Relaxed crystal structures

RbSmTe2 (R-3m), relaxed in r2SCAN+rVV10:
{"group": "R-3m", "cell": {"a": 4.566, "c": 25.379}, "sites": [["Rb", "3a", 0, 0, 0], ["Sm", "3b", 0, 0, 0.5], ["Te", "6c", 0, 0, 0.2352]]}

LiAsTe2 (R-3m), relaxed in r2SCAN+rVV10:
{"group": "R-3m", "cell": {"a": 4.114, "c": 20.75}, "sites": [["Li", "3a", 0, 0, 0], ["As", "3b", 0, 0, 0.5], ["Te", "6c", 0, 0, 0.2468]]}

LiSbTe2 (R-3m), relaxed in r2SCAN:
{"group": "R-3m", "cell": {"a": 4.32, "c": 21.287}, "sites": [["Li", "3a", 0, 0, 0], ["Sb", "3b", 0, 0, 0.5], ["Te", "6c", 0, 0, 0.2519]]}
